Relaxed structures from a DFT study of one Si atom on free-standing graphene with a divacancy

They can include metastable forms, forms that only their symmetry keeps from distorting, and reference structures, such as a clean host or a free molecule. Many lattices were held, and may come from another functional. Learned potentials proposed many of the starting structures, and made any amorphous part.

A sheet (70 C and 1 Si atoms), relaxed in r2SCAN+rVV10:
71
Lattice="14.7365 0 0 -7.3683 12.7622 0 0 0 14" pbc="T T F"
C 1.698 1.518 6.111
C 0.462 2.233 6.109
C 3.002 3.789 6.107
C 1.776 4.497 6.106
C 4.242 4.566 6.145
C 1.829 5.96 6.143
C 4.287 6.023 6.131
C 3.068 6.727 6.13
C 2.974 2.338 6.157
C 0.533 3.747 6.155
C 5.471 3.879 6.226
C 6.731 6.056 6.226
C 0.62 6.68 6.225
C 5.522 6.788 6.16
C 3.113 8.178 6.159
C 7.993 8.218 6.249
C 5.575 8.251 6.151
C 1.874 8.859 6.224
C 4.354 8.956 6.15
C 6.819 9.018 6.183
C 4.396 10.417 6.179
C 6.903 10.523 6.16
C 3.116 11.034 6.242
C 5.657 11.242 6.157
C 8.211 11.193 6.18
C 5.583 12.71 6.174
C 11.635 0.428 6.315
C 4.231 1.708 6.3
C 5.456 2.451 6.298
C -0.641 4.52 6.298
C 6.702 4.622 6.266
C -0.61 5.953 6.299
C 7.96 6.778 6.274
C 0.647 8.118 6.266
C 9.239 8.877 6.323
C -5.451 10.293 6.325
C 1.886 10.285 6.269
C 0.648 10.975 6.35
C 3.064 12.442 6.313
C 4.254 0.289 6.442
C 6.728 0.336 6.401
C 9.183 0.369 6.374
C 13.893 1.421 6.402
C 6.696 1.758 6.368
C 9.138 1.788 6.406
C 7.913 2.487 6.38
C -1.881 3.831 6.439
C 7.923 3.916 6.351
C 9.152 4.634 6.391
C 11.634 4.577 6.441
C -3.077 5.997 6.403
C 9.177 6.051 6.353
C -1.83 6.681 6.371
C 10.434 6.726 6.384
C -4.277 8.14 6.383
C -1.807 8.099 6.385
C -3.026 8.81 6.415
C -0.575 8.822 6.354
C -0.567 10.245 6.392
C -1.857 12.366 6.444
C 0.603 12.402 6.379
C -5.721 12.744 6.406
C 11.554 1.823 6.455
C 12.805 2.417 6.501
C 10.346 2.517 6.45
C 10.376 3.921 6.451
C -2.998 10.221 6.459
C -4.203 10.92 6.464
C -1.797 10.949 6.455
C -4.314 12.301 6.508
Si 0.604 1.06 7.894

A sheet (70 C and 1 Si atoms), relaxed in r2SCAN+rVV10:
71
Lattice="14.7365 0 0 -7.3683 12.7622 0 0 0 14" pbc="T T F"
C 1.81 0.47 6.724
C 5.556 12.293 6.723
C 11.732 0.307 6.842
C -4.367 12.456 6.842
C 9.231 0.342 6.899
C 4.269 0.374 6.87
C 6.752 0.355 6.901
C 1.889 1.844 6.908
C 4.312 1.791 6.889
C 6.776 1.772 6.912
C 9.247 1.755 6.934
C 3.108 2.526 6.944
C 5.55 2.487 6.917
C 8.014 2.467 6.946
C 4.257 10.237 6.944
C -0.648 10.296 6.946
C 1.816 10.276 6.916
C 5.477 10.918 6.907
C -1.881 11.008 6.934
C 0.59 10.991 6.912
C 3.053 10.972 6.889
C -1.866 12.421 6.899
C 0.614 12.407 6.901
C 3.097 12.388 6.87
Si -0.001 0 6.999
C 11.731 1.735 7
C 10.496 2.448 7.001
C 3.092 3.934 6.993
C 5.545 3.897 6.966
C 8.007 3.885 7.002
C 1.859 4.646 7.012
C 4.315 4.617 6.989
C 6.777 4.595 7.003
C 1.839 6.047 7.017
C 4.298 6.026 7.003
C 6.765 6.01 7.039
C 3.068 6.737 7.003
C 5.526 6.716 7.016
C 0.6 6.752 7.039
C 3.051 8.145 6.989
C 5.507 8.117 7.012
C 0.588 8.168 7.002
C 4.274 8.829 6.993
C -0.642 8.878 7.002
C 1.82 8.865 6.966
C -3.13 10.315 7.001
C -4.366 11.028 7
C 0.65 2.559 7.095
C -1.812 3.886 7.132
C 10.472 3.876 7.069
C 0.631 3.956 7.06
C -0.608 4.631 7.114
C 9.238 4.588 7.058
C 11.687 4.596 7.104
C -3.07 6.026 7.103
C 9.221 6.008 7.092
C -0.624 6.051 7.088
C 7.989 6.712 7.088
C 10.436 6.737 7.103
C -1.856 6.755 7.092
C 7.973 8.131 7.114
C -4.322 8.167 7.104
C -1.873 8.175 7.057
C 6.735 8.806 7.06
C -3.106 8.886 7.068
C 9.178 8.877 7.132
C 6.715 10.204 7.094
C 12.968 2.448 7.159
C -5.603 10.315 7.159
C -0.5 1.804 7.277
C 7.866 10.959 7.276
